Relaxed structures from a DFT study of EtOH adsorbed on bare α-MoO3(010)

They can include metastable forms and reference structures, such as a clean host or a free molecule. Learned potentials proposed many of the starting structures, and made any amorphous part.

A slab (C2H6Mo18O55), relaxed in r2SCAN+rVV10 with the first 27 atoms held:
81
Lattice="11.0355 0 0 0 11.7096 0 0 0 27" pbc="T T F"
O 2.753 3.767 5
O 6.432 3.767 5
O 10.111 3.767 5
O 2.753 7.671 5
O 6.432 7.671 5
O 10.111 7.671 5
O 2.753 11.574 5
O 6.432 11.574 5
O 10.111 11.574 5
Mo 2.754 3.602 6.657
Mo 6.432 3.602 6.657
Mo 10.111 3.602 6.657
Mo 2.754 7.505 6.657
Mo 6.432 7.505 6.657
Mo 10.111 7.505 6.657
Mo 2.754 11.409 6.657
Mo 6.432 11.409 6.657
Mo 10.111 11.409 6.657
O 2.754 1.868 6.876
O 6.432 1.868 6.876
O 10.111 1.868 6.876
O 2.754 5.771 6.876
O 6.432 5.771 6.876
O 10.111 5.771 6.876
O 2.754 9.674 6.876
O 6.432 9.674 6.876
O 10.111 9.674 6.876
O 0.913 -0.001 7.199
O 8.273 0 7.202
O 0.911 3.895 7.197
O 4.593 3.9 7.189
O 8.275 3.894 7.195
O 0.915 7.805 7.19
O 4.593 7.804 7.193
O 8.271 7.805 7.189
O 4.593 11.706 7.191
O 10.11 0.005 9.038
O 2.758 3.898 9.013
O 6.428 3.899 9.016
O 2.756 7.8 9.027
O 6.43 7.799 9.027
O 10.111 7.797 9.02
O 2.755 11.702 9.023
O 6.432 11.701 9.023
O 10.11 3.893 9.085
O 4.594 2.024 9.336
O 0.911 5.929 9.306
O 4.593 5.933 9.343
O 8.276 5.931 9.304
O 0.911 9.826 9.332
O 4.593 9.833 9.34
O 8.274 9.825 9.327
O 0.931 2.03 9.383
O 8.254 2.029 9.386
Mo 0.918 0.293 9.57
Mo 4.592 0.29 9.561
Mo 8.268 0.291 9.564
Mo 0.923 4.2 9.579
Mo 4.592 4.197 9.558
Mo 8.262 4.203 9.583
Mo 0.914 8.093 9.556
Mo 4.593 8.098 9.564
Mo 8.272 8.092 9.555
O 0.943 0.076 11.223
O 4.592 0.129 11.221
O 8.254 0.069 11.22
O 4.589 4.024 11.216
O 1.023 4.109 11.238
O 8.164 4.118 11.241
O 0.907 7.923 11.215
O 4.593 7.937 11.223
O 8.279 7.926 11.215
O 10.068 2.132 12.046
H 9.893 1.218 12.289
H 10.254 3.921 12.966
C 10.151 2.878 13.265
H 1.223 2.56 13.558
H 9.209 2.788 13.819
C 0.291 2.444 14.113
H 0.195 1.396 14.408
H 0.35 3.045 15.023

A slab (C2H6Mo18O55), relaxed in r2SCAN+rVV10 with the first 27 atoms held:
81
Lattice="11.0355 0 0 0 11.7096 0 0 0 27" pbc="T T F"
O 2.753 3.767 5
O 6.432 3.767 5
O 10.111 3.767 5
O 2.753 7.671 5
O 6.432 7.671 5
O 10.111 7.671 5
O 2.753 11.574 5
O 6.432 11.574 5
O 10.111 11.574 5
Mo 2.754 3.602 6.657
Mo 6.432 3.602 6.657
Mo 10.111 3.602 6.657
Mo 2.754 7.505 6.657
Mo 6.432 7.505 6.657
Mo 10.111 7.505 6.657
Mo 2.754 11.409 6.657
Mo 6.432 11.409 6.657
Mo 10.111 11.409 6.657
O 2.754 1.868 6.876
O 6.432 1.868 6.876
O 10.111 1.868 6.876
O 2.754 5.771 6.876
O 6.432 5.771 6.876
O 10.111 5.771 6.876
O 2.754 9.674 6.876
O 6.432 9.674 6.876
O 10.111 9.674 6.876
O 0.914 0.002 7.198
O 0.914 3.893 7.197
O 4.592 3.899 7.195
O 8.272 3.898 7.196
O 0.915 7.804 7.188
O 4.594 7.803 7.193
O 8.271 7.803 7.192
O 4.593 11.707 7.191
O 8.272 11.707 7.194
O 2.75 3.896 9.039
O 6.432 3.897 9.031
O 10.113 3.896 9.041
O 2.757 7.797 9.024
O 6.432 7.8 9.029
O 10.108 7.797 9.022
O 2.756 11.707 9.026
O 6.433 11.705 9.026
O 10.11 11.708 9.031
O 4.594 2.029 9.345
O 0.914 5.932 9.293
O 4.593 5.927 9.341
O 8.272 5.928 9.336
O 0.915 9.823 9.313
O 4.593 9.833 9.342
O 8.272 9.833 9.341
O 0.915 2.031 9.421
O 8.271 2.028 9.352
Mo 0.917 0.284 9.572
Mo 4.593 0.293 9.567
Mo 8.272 0.291 9.568
Mo 0.914 4.206 9.571
Mo 4.593 4.193 9.57
Mo 8.269 4.195 9.568
Mo 0.915 8.094 9.55
Mo 4.593 8.098 9.564
Mo 8.272 8.098 9.562
O 0.921 0.032 11.214
O 4.6 0.128 11.223
O 8.262 0.121 11.226
O 4.595 4.035 11.229
O 8.26 4.043 11.227
O 0.913 4.128 11.239
O 0.912 7.929 11.209
O 4.591 7.932 11.222
O 8.277 7.931 11.22
H 10.206 2.181 11.991
C 10.444 1.947 13.044
H 1.041 2.988 13.144
H 10.209 0.893 13.197
O 0.804 2.065 13.277
H 8.553 2.678 13.782
H 9.842 3.881 13.793
C 9.62 2.824 13.962
H 9.835 2.589 15.005

A slab (C2H6Mo18O55), relaxed in r2SCAN+rVV10 with the first 27 atoms held:
81
Lattice="11.0355 0 0 0 11.7096 0 0 0 27" pbc="T T F"
O 2.753 3.767 5
O 6.432 3.767 5
O 10.111 3.767 5
O 2.753 7.671 5
O 6.432 7.671 5
O 10.111 7.671 5
O 2.753 11.574 5
O 6.432 11.574 5
O 10.111 11.574 5
Mo 2.754 3.602 6.657
Mo 6.432 3.602 6.657
Mo 10.111 3.602 6.657
Mo 2.754 7.505 6.657
Mo 6.432 7.505 6.657
Mo 10.111 7.505 6.657
Mo 2.754 11.409 6.657
Mo 6.432 11.409 6.657
Mo 10.111 11.409 6.657
O 2.754 1.868 6.876
O 6.432 1.868 6.876
O 10.111 1.868 6.876
O 2.754 5.771 6.876
O 6.432 5.771 6.876
O 10.111 5.771 6.876
O 2.754 9.674 6.876
O 6.432 9.674 6.876
O 10.111 9.674 6.876
O 0.915 0 7.196
O 0.914 3.896 7.198
O 4.593 3.899 7.194
O 8.273 3.898 7.196
O 0.915 7.804 7.19
O 4.593 7.803 7.193
O 8.271 7.802 7.193
O 4.593 11.707 7.192
O 8.272 11.707 7.193
O 2.752 3.897 9.029
O 6.432 3.897 9.034
O 10.114 3.896 9.042
O 2.756 7.798 9.026
O 6.432 7.798 9.03
O 10.109 7.798 9.024
O 2.755 11.706 9.032
O 6.432 11.705 9.025
O 10.11 11.707 9.027
O 4.593 2.028 9.344
O 0.914 5.93 9.307
O 4.593 5.927 9.341
O 8.273 5.926 9.343
O 0.914 9.828 9.326
O 4.594 9.833 9.343
O 8.272 9.832 9.337
O 0.915 2.031 9.394
O 8.272 2.028 9.351
Mo 0.914 0.287 9.572
Mo 4.593 0.292 9.568
Mo 8.271 0.29 9.564
Mo 0.917 4.202 9.565
Mo 4.593 4.192 9.568
Mo 8.271 4.192 9.573
Mo 0.914 8.096 9.555
Mo 4.593 8.098 9.565
Mo 8.272 8.097 9.564
O 0.905 0.068 11.22
O 4.602 0.129 11.224
O 8.263 0.117 11.221
O 4.585 4.033 11.227
O 8.266 4.036 11.232
O 0.934 4.097 11.232
O 0.913 7.928 11.213
O 4.591 7.932 11.222
O 8.275 7.936 11.222
H 10.224 2.023 12.146
H 1.177 2.928 13.015
C 10.465 2.103 13.22
O 0.837 2.122 13.415
H 10.01 3.034 13.582
H 10.342 11.7 13.588
H 8.824 0.864 13.85
C 9.906 0.916 13.966
H 10.143 0.997 15.028

A slab (C2H6Mo18O55), relaxed in r2SCAN+rVV10 with the first 27 atoms held:
81
Lattice="11.0355 0 0 0 11.7096 0 0 0 27" pbc="T T F"
O 2.753 3.767 5
O 6.432 3.767 5
O 10.111 3.767 5
O 2.753 7.671 5
O 6.432 7.671 5
O 10.111 7.671 5
O 2.753 11.574 5
O 6.432 11.574 5
O 10.111 11.574 5
Mo 2.754 3.602 6.657
Mo 6.432 3.602 6.657
Mo 10.111 3.602 6.657
Mo 2.754 7.505 6.657
Mo 6.432 7.505 6.657
Mo 10.111 7.505 6.657
Mo 2.754 11.409 6.657
Mo 6.432 11.409 6.657
Mo 10.111 11.409 6.657
O 2.754 1.868 6.876
O 6.432 1.868 6.876
O 10.111 1.868 6.876
O 2.754 5.771 6.876
O 6.432 5.771 6.876
O 10.111 5.771 6.876
O 2.754 9.674 6.876
O 6.432 9.674 6.876
O 10.111 9.674 6.876
O 0.914 0.001 7.202
O 0.914 3.895 7.193
O 4.592 3.9 7.193
O 8.272 3.899 7.194
O 0.915 7.803 7.189
O 4.593 7.803 7.193
O 8.271 7.803 7.192
O 4.593 11.706 7.192
O 8.273 11.706 7.195
O 2.752 3.896 9.038
O 6.432 3.895 9.025
O 10.111 3.895 9.035
O 2.756 7.799 9.029
O 6.432 7.801 9.03
O 10.109 7.8 9.027
O 2.753 11.704 9.022
O 6.432 11.704 9.032
O 10.113 11.704 9.034
O 4.593 2.025 9.343
O 8.272 2.023 9.349
O 0.914 5.937 9.32
O 4.594 5.93 9.345
O 8.272 5.931 9.338
O 0.915 9.826 9.32
O 4.592 9.833 9.341
O 8.273 9.833 9.342
O 0.915 2.021 9.388
Mo 0.917 0.282 9.562
Mo 4.593 0.29 9.566
Mo 8.271 0.289 9.57
Mo 0.914 4.205 9.573
Mo 4.593 4.194 9.569
Mo 8.27 4.196 9.564
Mo 0.915 8.094 9.56
Mo 4.593 8.098 9.567
Mo 8.272 8.097 9.565
O 0.934 0.063 11.219
O 4.583 0.127 11.224
O 8.265 0.123 11.228
O 4.605 4.03 11.225
O 8.253 4.037 11.222
O 0.904 4.083 11.231
O 0.913 7.942 11.22
O 4.593 7.937 11.224
O 8.274 7.933 11.223
H 10.221 2.23 12.105
H 1.081 1.166 13.036
C 10.396 2.061 13.182
H 9.886 1.126 13.449
O 0.752 1.968 13.453
H 10.333 4.146 13.69
H 8.77 3.32 13.811
C 9.842 3.216 13.98
H 10.016 3.053 15.044
